Relaxed structures from a DFT study of self-trapped holes (a peroxide at charge +2) in amorphous Ga-Zn oxide (Ga:Zn = 5:1)

They can include metastable forms and reference structures, such as a clean host or a free molecule. Learned potentials proposed many of the starting structures, and made any amorphous part.

A periodic cell (Ga60O102Zn12, charge +2), relaxed in r2SCAN:
174
Lattice="12.78 0 0 0 12.78 0 0 0 12.78" pbc="T T T"
Ga 9.765 8.598 0.106
O 11.954 12.755 0.114
O 12.171 5.312 0.233
Ga 1.038 6.121 0.324
O 1.824 4.464 0.547
O 6.894 5.126 0.455
O 8.077 7.788 0.458
O 4.96 2.227 0.722
Ga 7.095 9.337 0.658
O 10.863 10.059 0.719
O 8.245 2.371 0.801
O 10.944 2.779 0.891
Ga 0.077 3.447 0.91
O 2.228 12.636 0.913
O 0.681 9.521 0.962
Zn 4.836 4.26 1.325
Ga 0.545 0.259 1.438
O 9.794 6.035 1.374
Ga 7.915 6.268 1.42
Ga 8.027 12.373 1.382
Zn 4.056 0.527 1.499
O 10.445 7.408 1.543
Ga 6.581 2.21 1.581
Ga 4.585 7.523 1.578
O 7.822 10.601 1.849
O 1.202 6.767 2.061
O 6.114 8.411 2.101
O 9.515 0.28 2.222
O 0.743 2.009 2.208
Ga 9.687 2.166 2.221
O 3.339 8.792 2.196
O 6.696 0.514 2.269
O 4.351 5.892 2.268
Ga 1.515 8.601 2.283
Ga 11.877 10.246 2.299
Zn 11.317 5.902 2.572
O 12.623 4.425 2.715
O 12.405 12.014 2.688
O 6.06 3.491 2.781
O 4.508 11.939 2.913
O 3.824 1.81 3.216
O 7.363 6.23 3.16
O 8.851 3.494 3.326
Ga 1.477 5.391 3.287
O 0.212 9.192 3.456
Ga 8.586 10.417 3.516
O 10.396 10.653 3.476
O 10.981 1.74 3.635
Ga 2.083 1.974 3.613
Ga 10.798 12.568 3.6
Ga 6.764 7.946 3.836
Ga 12.271 2.966 3.942
O 2.812 4.301 3.857
Ga 7.147 4.543 3.888
Ga 5.949 12.683 3.934
Ga 3.852 9.037 4.004
O 8.499 8.669 4.073
Zn 4.254 5.763 4.254
O 10.841 6.566 4.345
Ga 3.272 11.998 4.265
Ga 4.904 2.765 4.407
O 7.493 11.64 4.431
O 1.774 0.28 4.45
O 3.206 7.401 4.563
O 5.538 9.358 4.561
O 2.618 10.284 4.558
O 6.372 1.601 4.781
O 1.016 2.758 4.91
O 5.528 4.467 4.991
O 0.91 5.65 5.033
Ga 9.467 3.601 5.065
Ga 9.897 7.966 5.119
Ga 0.89 9.781 5.091
O 11.26 3.921 5.271
O 10.377 12.457 5.441
O 8.175 4.837 5.495
Ga 11.938 5.621 5.473
O 6.288 7.22 5.509
O 4.573 12.563 5.453
Ga 2.175 4.124 5.75
O 0.091 11.211 5.829
O 3.675 2.621 5.975
O 11.252 8.892 5.979
Ga 0.841 0.071 6.106
O 9.066 2.185 6.149
O 1.152 8.318 6.21
Ga 7.609 11.425 6.251
Ga 7.262 1.66 6.419
Ga 2.696 7.212 6.41
Ga 5.628 8.85 6.431
Zn 10.956 10.817 6.443
O 3.342 5.472 6.464
Ga 7.47 6.209 6.516
Ga 10.447 1.036 6.63
O 8.937 7.388 6.632
O 8.97 10.273 6.599
Ga 3.902 0.93 6.759
O 12.33 1.317 6.795
Zn 5.004 4.402 7.008
O 6.12 10.585 6.961
O 3.94 8.466 7.077
O 11.886 6.238 7.187
Ga 12.398 8.025 7.161
O 2.26 0.108 7.271
O 7.293 0.073 7.317
O 6.278 2.805 7.371
O 1.336 4.025 7.434
Ga 8.463 8.881 7.679
Ga 0.069 2.717 7.931
O 6.337 5.688 7.88
O 6.731 8.349 7.989
O 11.722 11.332 8.312
O 4.544 0.322 8.402
O 9.936 0.885 8.394
Ga 5.762 11.664 8.443
O 11.236 3.537 8.456
O 2.027 7.465 8.632
Ga 11.207 5.353 8.654
Ga 3.243 9.026 8.726
O 1.824 10.315 8.665
Ga 2.588 3.709 8.894
O 4.411 3.753 8.891
O 12.14 8.553 8.87
Ga 2.874 11.976 8.885
Ga 5.925 7.08 9.038
O 1.393 2.287 9.136
O 9.65 6.267 9.076
Ga 6.171 2.981 9.171
Ga 0.095 10.224 9.2
O 4.261 10.661 9.178
Zn 9.626 2.604 9.275
O 9.114 9.334 9.307
Ga 11.031 12.611 9.395
O 7.988 3.685 9.468
Zn 10.464 8.055 9.727
O 4.521 8.003 9.847
Ga 1.264 6.517 9.96
O 6.947 11.442 9.967
Ga 8.386 5.355 10.081
O 12.262 5.875 10.094
O 12.187 0.882 10.314
O 2.155 4.925 10.274
O 6.823 6.315 10.509
Ga 8.59 10.647 10.489
O 2.073 12.544 10.457
O 6.293 1.882 10.617
Ga 1.287 1.425 10.759
O 10.17 11.664 10.782
O 12.725 10.262 11.093
O 9.761 2.041 11.213
O 2.894 2.333 11.306
Zn 7.917 1.479 11.547
O 9.587 5.048 11.48
Ga 4.486 8.901 11.47
Zn 4.662 1.689 11.616
O 10.776 7.772 11.589
Ga 6.111 11.71 11.637
Ga 11.153 5.989 11.661
O 1.296 7.329 11.731
O 2.879 9.77 11.703
Ga 2.819 4.064 11.798
Ga 11.419 1.531 11.939
Ga 5.792 5.892 11.994
Ga 1.162 9.205 12.022
O 0.272 2.421 12.128
O 4.499 4.631 12.15
O 8.546 9.864 12.113
Ga 11.398 11.166 12.114
Zn 2.842 11.75 12.062
O 5.792 9.963 12.25
O 4.621 12.558 12.164
O 7.606 12.537 12.391
O 4.802 7.407 12.533
Zn 9.413 3.571 12.589

A periodic cell (Ga60O102Zn12, charge +2), relaxed in HSE06:
174
Lattice="12.78 0 0 0 12.78 0 0 0 12.78" pbc="T T T"
Ga 9.767 8.598 0.106
O 11.953 12.742 0.105
O 12.158 5.308 0.224
Ga 1.018 6.117 0.333
O 1.802 4.462 0.53
O 6.871 5.153 0.46
O 8.078 7.803 0.47
O 4.977 2.227 0.727
Ga 7.098 9.346 0.662
O 10.882 10.047 0.711
O 8.243 2.376 0.799
O 10.948 2.771 0.893
Ga 0.074 3.438 0.903
O 2.224 12.64 0.911
O 0.692 9.516 0.958
Zn 4.864 4.272 1.32
Ga 0.542 0.261 1.426
O 9.774 6.055 1.389
Ga 7.898 6.283 1.422
Ga 8.028 12.378 1.386
Zn 4.046 0.544 1.503
O 10.433 7.385 1.527
Ga 6.588 2.208 1.593
Ga 4.591 7.53 1.578
O 7.828 10.608 1.849
O 1.202 6.762 2.063
O 6.116 8.418 2.106
O 9.514 0.288 2.222
O 0.743 2.005 2.201
Ga 9.687 2.169 2.219
O 3.335 8.778 2.206
O 6.707 0.517 2.281
O 4.365 5.902 2.262
Ga 1.513 8.595 2.278
Ga 11.879 10.254 2.297
Zn 11.284 5.888 2.59
O 12.609 4.423 2.71
O 12.401 12.02 2.675
O 6.069 3.489 2.786
O 4.506 11.961 2.919
O 3.808 1.831 3.219
O 7.354 6.235 3.161
O 8.849 3.49 3.326
Ga 1.449 5.386 3.292
O 0.223 9.207 3.45
Ga 8.588 10.42 3.515
O 10.393 10.664 3.458
O 10.984 1.742 3.625
Ga 2.069 1.961 3.614
Ga 10.8 12.574 3.59
Ga 6.767 7.954 3.839
Ga 12.261 2.971 3.94
O 2.797 4.324 3.863
Ga 7.136 4.551 3.889
Ga 5.95 12.684 3.937
Ga 3.85 9.033 4.006
O 8.501 8.676 4.078
Zn 4.239 5.755 4.236
Ga 3.274 11.997 4.269
Ga 4.897 2.76 4.416
O 10.832 6.568 4.357
O 7.487 11.631 4.435
O 1.778 0.278 4.463
O 3.213 7.404 4.572
O 5.531 9.35 4.565
O 2.623 10.284 4.555
O 6.36 1.595 4.789
O 1.011 2.769 4.891
O 5.517 4.464 4.986
O 0.887 5.644 5.031
Ga 9.452 3.594 5.062
Ga 9.889 7.966 5.128
Ga 0.901 9.777 5.09
O 11.242 3.923 5.258
O 10.402 12.461 5.434
O 8.167 4.837 5.49
Ga 11.923 5.615 5.479
O 6.299 7.231 5.509
O 4.569 12.561 5.454
Ga 2.17 4.131 5.744
O 0.108 11.201 5.838
O 3.674 2.612 5.975
O 11.248 8.886 5.977
Ga 0.843 0.062 6.116
O 9.066 2.174 6.139
O 1.153 8.313 6.212
Ga 7.604 11.419 6.252
Ga 7.261 1.656 6.42
Ga 2.705 7.216 6.406
Ga 5.624 8.848 6.433
Zn 10.962 10.815 6.441
O 3.324 5.474 6.475
Ga 7.467 6.211 6.513
Ga 10.454 1.036 6.624
O 8.93 7.389 6.637
O 8.965 10.273 6.603
Ga 3.898 0.922 6.757
O 12.337 1.319 6.793
Zn 5.002 4.404 7.006
O 6.125 10.578 6.97
O 3.941 8.464 7.084
O 11.881 6.239 7.186
Ga 12.395 8.023 7.153
O 2.259 0.108 7.278
O 7.297 0.069 7.308
O 6.294 2.809 7.373
O 1.343 4.005 7.427
Ga 8.456 8.885 7.677
Ga 0.074 2.712 7.933
O 6.333 5.699 7.874
O 6.73 8.346 7.984
O 11.728 11.329 8.315
O 4.545 0.306 8.389
O 9.953 0.887 8.386
Ga 5.758 11.653 8.448
O 11.251 3.543 8.458
Ga 11.219 5.355 8.657
O 2.028 7.479 8.66
Ga 3.243 9.025 8.731
O 1.828 10.317 8.675
Ga 2.59 3.712 8.888
O 4.411 3.741 8.882
O 12.132 8.56 8.853
Ga 2.877 11.974 8.886
Ga 5.931 7.083 9.038
O 1.389 2.302 9.146
O 9.661 6.256 9.086
Ga 6.178 2.986 9.167
Ga 0.099 10.218 9.197
O 4.258 10.658 9.177
Zn 9.638 2.604 9.275
O 9.103 9.328 9.307
Ga 11.035 12.605 9.391
O 7.995 3.689 9.466
Zn 10.463 8.056 9.721
O 4.536 8.011 9.849
Ga 1.272 6.518 9.975
O 6.949 11.438 9.971
Ga 8.392 5.351 10.086
O 12.268 5.882 10.095
O 12.193 0.869 10.31
O 2.163 4.927 10.268
O 6.82 6.302 10.504
Ga 8.591 10.64 10.489
O 2.086 12.553 10.456
O 6.298 1.9 10.617
Ga 1.297 1.428 10.758
O 10.177 11.649 10.772
O 12.733 10.249 11.089
O 9.77 2.031 11.212
O 2.896 2.34 11.311
O 9.585 5.049 11.487
Ga 4.492 8.906 11.47
Zn 7.914 1.481 11.558
Zn 4.669 1.693 11.621
O 10.761 7.767 11.585
Ga 6.119 11.71 11.641
Ga 11.15 5.991 11.652
O 1.291 7.324 11.744
O 2.885 9.766 11.708
Ga 2.816 4.069 11.795
Ga 11.426 1.511 11.928
Ga 5.78 5.901 11.987
Ga 1.171 9.2 12.023
O 0.271 2.399 12.132
O 8.552 9.865 12.114
Ga 11.405 11.154 12.104
Zn 2.853 11.755 12.061
O 4.486 4.647 12.152
O 5.8 9.965 12.249
O 4.631 12.559 12.156
O 7.606 12.538 12.399
O 4.807 7.418 12.535
Zn 9.443 3.557 12.583

A periodic cell (Ga60O102Zn12, charge +1, net moment 1 μB), relaxed in r2SCAN:
174
Lattice="12.78 0 0 0 12.78 0 0 0 12.78" pbc="T T T"
O 12.04 0.063 0.087
Zn 9.426 3.832 0.11
Ga 9.95 8.684 0.188
O 12.127 5.4 0.252
Ga 1.03 6.138 0.308
O 1.793 4.471 0.53
O 6.83 5.28 0.454
O 10.817 10.293 0.647
O 4.957 2.199 0.722
Ga 7.199 9.257 0.686
O 8.23 2.381 0.802
O 10.974 2.701 0.902
Ga 0.072 3.43 0.93
O 0.603 9.396 0.932
O 2.24 12.596 0.943
O 8.486 7.888 1.02
Zn 4.884 4.306 1.305
Ga 8.035 12.374 1.372
Ga 0.551 0.215 1.48
Zn 4.044 0.534 1.515
O 9.596 5.24 1.472
Ga 8.048 6.165 1.482
Ga 6.573 2.2 1.597
Ga 4.566 7.523 1.56
O 11.133 8.014 1.743
O 7.814 10.611 1.837
O 1.283 6.757 2.032
O 6.126 8.366 2.045
O 9.522 0.258 2.22
O 0.767 1.987 2.19
Ga 9.676 2.142 2.238
O 3.344 8.824 2.185
O 6.702 0.503 2.272
O 4.32 5.902 2.265
Zn 11.096 6.051 2.267
Ga 1.522 8.583 2.284
Ga 11.8 10.087 2.28
O 12.58 4.429 2.673
O 12.389 11.919 2.661
O 6.019 3.494 2.766
O 4.51 11.948 2.933
O 3.8 1.795 3.237
Ga 1.411 5.361 3.244
O 7.336 6.185 3.188
O 8.721 3.304 3.425
O 0.293 9.226 3.48
Ga 8.557 10.411 3.508
O 10.372 10.608 3.478
O 10.997 1.714 3.629
Ga 2.059 2.001 3.625
Ga 10.823 12.522 3.572
O 2.764 4.293 3.846
Ga 6.758 7.901 3.802
Ga 12.229 3 3.918
Ga 7.129 4.497 3.903
Ga 5.955 12.689 3.94
Ga 3.864 9.063 3.989
O 8.46 8.674 4.087
Zn 4.213 5.756 4.238
O 10.778 6.606 4.213
Ga 3.276 12.037 4.287
Ga 4.874 2.756 4.42
O 7.489 11.644 4.441
O 1.758 0.294 4.462
O 5.565 9.344 4.521
O 3.217 7.432 4.564
O 2.673 10.315 4.619
O 6.361 1.607 4.785
O 0.966 2.776 4.907
O 5.495 4.456 4.991
O 0.861 5.663 4.99
Ga 9.431 3.561 5.092
Ga 9.877 7.971 5.086
Ga 0.94 9.809 5.103
O 11.211 3.947 5.237
Ga 11.866 5.668 5.346
O 10.398 12.445 5.425
O 8.148 4.806 5.522
O 6.275 7.213 5.502
O 4.577 12.588 5.475
Ga 2.114 4.159 5.735
O 0.111 11.208 5.867
O 3.644 2.626 5.984
O 11.23 8.889 5.96
Ga 0.838 0.083 6.122
O 9.051 2.158 6.194
O 1.156 8.333 6.223
Ga 7.594 11.405 6.258
Ga 7.246 1.643 6.431
O 3.312 5.481 6.437
Ga 2.703 7.234 6.405
Ga 5.642 8.841 6.404
Zn 10.958 10.811 6.433
Ga 7.455 6.203 6.505
Ga 10.444 1.013 6.632
O 8.935 7.37 6.606
O 8.965 10.269 6.603
Ga 3.907 0.949 6.786
O 12.322 1.32 6.804
Zn 4.973 4.395 7.001
O 6.091 10.58 6.952
O 11.837 6.244 7.096
Ga 12.378 8.02 7.128
O 3.962 8.467 7.079
O 2.262 0.119 7.285
O 7.274 0.051 7.329
O 6.222 2.762 7.373
O 1.319 4.04 7.437
Ga 8.498 8.856 7.674
Ga 0.048 2.733 7.928
O 6.304 5.696 7.867
O 6.755 8.351 7.975
O 11.708 11.342 8.314
O 4.543 0.315 8.424
O 9.925 0.89 8.393
O 11.215 3.554 8.432
Ga 5.765 11.653 8.454
Ga 11.185 5.375 8.586
O 2.06 7.459 8.621
Ga 3.258 9.03 8.723
O 1.834 10.316 8.656
O 12.148 8.551 8.847
Ga 2.575 3.702 8.887
O 4.397 3.754 8.888
Ga 2.875 11.982 8.897
Ga 5.931 7.097 9.024
O 1.374 2.286 9.13
O 9.651 6.309 9.062
Ga 6.171 2.987 9.174
Ga 0.097 10.23 9.17
O 4.261 10.661 9.197
Zn 9.624 2.613 9.312
O 9.157 9.335 9.291
O 7.973 3.714 9.393
Ga 11.003 12.62 9.401
O 4.54 8.022 9.849
Zn 10.492 8.072 9.772
Ga 1.282 6.508 9.934
O 12.268 5.887 10.023
O 6.95 11.387 9.977
Ga 8.394 5.354 10.059
O 12.165 0.872 10.336
O 2.151 4.912 10.272
O 6.83 6.337 10.501
Ga 8.594 10.6 10.513
O 2.055 12.55 10.461
O 6.311 1.922 10.644
Ga 1.249 1.433 10.761
O 10.15 11.652 10.778
O 12.743 10.278 11.067
O 9.753 2.066 11.205
O 2.882 2.305 11.318
O 9.636 4.994 11.388
Ga 4.495 8.931 11.476
Zn 7.943 1.553 11.621
Zn 4.67 1.673 11.613
Ga 11.171 5.961 11.584
O 10.829 7.761 11.639
O 1.304 7.322 11.69
O 2.875 9.78 11.72
Ga 6.137 11.675 11.661
Ga 2.798 4.039 11.803
Ga 5.734 5.918 11.949
Ga 11.389 1.624 11.96
Ga 1.157 9.191 11.996
O 8.512 9.626 12.047
O 0.245 2.54 12.057
O 4.488 4.61 12.133
Ga 11.472 11.294 12.059
Zn 2.84 11.766 12.061
O 4.636 12.531 12.137
O 5.84 9.92 12.286
O 7.644 12.517 12.373
O 4.721 7.403 12.507

A periodic cell (Ga60O102Zn12, charge +1, net moment 1 μB), relaxed in HSE06:
174
Lattice="12.78 0 0 0 12.78 0 0 0 12.78" pbc="T T T"
O 12.031 0.052 0.082
Zn 9.429 3.837 0.12
Ga 9.925 8.696 0.176
O 12.109 5.414 0.259
Ga 1.01 6.136 0.32
O 1.768 4.471 0.514
O 6.811 5.293 0.453
O 10.84 10.274 0.634
O 4.972 2.2 0.728
Ga 7.19 9.269 0.69
O 8.229 2.379 0.804
O 10.973 2.701 0.899
Ga 0.073 3.414 0.932
O 0.622 9.408 0.933
O 2.239 12.601 0.935
O 8.461 7.891 0.99
Zn 4.905 4.312 1.3
Ga 8.036 12.377 1.375
Ga 0.55 0.217 1.462
Zn 4.033 0.552 1.522
O 9.566 5.244 1.472
Ga 8.028 6.176 1.476
Ga 6.58 2.196 1.61
Ga 4.575 7.526 1.556
O 11.103 8.01 1.767
O 7.822 10.615 1.838
O 1.272 6.756 2.04
O 6.123 8.378 2.054
O 9.52 0.263 2.221
O 0.771 1.978 2.183
Ga 9.676 2.142 2.235
O 3.343 8.809 2.191
O 6.711 0.503 2.282
O 4.326 5.909 2.252
Zn 11.072 6.012 2.287
Ga 1.522 8.583 2.278
Ga 11.817 10.109 2.271
O 12.39 11.932 2.65
O 12.576 4.418 2.671
O 6.027 3.492 2.77
O 4.507 11.969 2.94
O 3.785 1.818 3.24
O 7.325 6.192 3.183
Ga 1.387 5.361 3.251
O 8.721 3.301 3.422
O 0.303 9.241 3.471
Ga 8.566 10.413 3.506
O 10.375 10.62 3.457
O 11.002 1.716 3.616
Ga 2.045 1.982 3.627
Ga 10.825 12.529 3.563
Ga 6.764 7.91 3.805
Ga 12.221 3.003 3.923
O 2.752 4.319 3.855
Ga 7.123 4.505 3.898
Ga 5.959 12.688 3.942
Ga 3.866 9.059 3.987
O 8.468 8.678 4.085
Zn 4.204 5.747 4.217
O 10.768 6.596 4.229
Ga 3.279 12.032 4.294
Ga 4.87 2.75 4.431
O 7.486 11.632 4.443
O 1.763 0.288 4.477
O 5.559 9.339 4.528
O 3.228 7.432 4.568
O 2.677 10.31 4.611
O 6.351 1.599 4.792
O 0.966 2.784 4.891
O 5.487 4.454 4.984
O 0.838 5.655 4.992
Ga 9.417 3.556 5.089
Ga 9.873 7.964 5.094
Ga 0.948 9.802 5.101
O 11.195 3.944 5.232
Ga 11.85 5.66 5.36
O 10.424 12.447 5.419
O 8.142 4.809 5.512
O 6.288 7.225 5.501
O 4.575 12.584 5.476
Ga 2.11 4.168 5.729
O 0.128 11.196 5.875
O 3.65 2.616 5.986
O 11.229 8.881 5.957
Ga 0.841 0.071 6.134
O 9.052 2.147 6.181
O 1.158 8.325 6.221
Ga 7.591 11.398 6.258
Ga 7.246 1.637 6.431
O 3.296 5.485 6.449
Ga 2.713 7.239 6.394
Ga 5.638 8.838 6.406
Zn 10.965 10.807 6.432
Ga 7.451 6.204 6.501
Ga 10.452 1.013 6.624
O 8.929 7.37 6.611
O 8.963 10.267 6.606
Ga 3.905 0.94 6.784
O 12.331 1.321 6.801
Zn 4.971 4.394 6.998
O 6.099 10.571 6.961
O 11.835 6.244 7.103
Ga 12.379 8.017 7.123
O 3.961 8.464 7.085
O 7.28 0.046 7.318
O 2.263 0.12 7.292
O 6.238 2.763 7.375
O 1.327 4.019 7.429
Ga 8.49 8.857 7.673
Ga 0.053 2.729 7.929
O 6.3 5.705 7.858
O 6.754 8.346 7.97
O 11.716 11.345 8.317
O 4.545 0.299 8.412
O 9.945 0.896 8.384
O 11.233 3.563 8.439
Ga 5.761 11.642 8.457
Ga 11.199 5.378 8.599
O 2.054 7.479 8.656
Ga 3.255 9.03 8.726
O 1.836 10.322 8.662
O 12.137 8.564 8.83
Ga 2.576 3.705 8.883
O 4.395 3.743 8.878
Ga 2.878 11.98 8.898
Ga 5.937 7.097 9.022
O 1.37 2.3 9.139
O 9.663 6.3 9.074
Ga 6.178 2.993 9.169
Ga 0.102 10.229 9.167
O 4.258 10.656 9.193
Zn 9.637 2.616 9.313
O 9.142 9.326 9.292
O 7.98 3.719 9.386
Ga 11.009 12.621 9.397
O 4.554 8.028 9.849
Zn 10.492 8.074 9.77
O 12.271 5.9 10.037
Ga 1.287 6.514 9.956
O 6.95 11.389 9.979
Ga 8.399 5.351 10.06
O 12.173 0.859 10.34
O 2.154 4.915 10.266
O 6.825 6.319 10.493
Ga 8.594 10.6 10.505
O 2.07 12.559 10.459
O 6.315 1.945 10.645
Ga 1.256 1.434 10.759
O 10.157 11.641 10.764
O 12.752 10.272 11.063
O 9.76 2.048 11.198
O 2.883 2.314 11.32
O 9.636 4.989 11.388
Ga 4.5 8.934 11.473
Zn 7.944 1.555 11.626
Zn 4.675 1.68 11.618
Ga 11.16 5.967 11.588
O 10.805 7.76 11.645
O 1.299 7.322 11.71
O 2.882 9.777 11.72
Ga 6.146 11.677 11.663
Ga 2.79 4.044 11.8
Ga 5.724 5.921 11.942
Ga 11.391 1.615 11.955
Ga 1.167 9.194 12.001
O 8.507 9.651 12.05
Ga 11.475 11.286 12.047
O 0.245 2.519 12.066
O 4.471 4.627 12.134
Zn 2.856 11.769 12.058
O 4.648 12.535 12.124
O 5.842 9.925 12.282
O 7.64 12.521 12.381
O 4.736 7.415 12.507
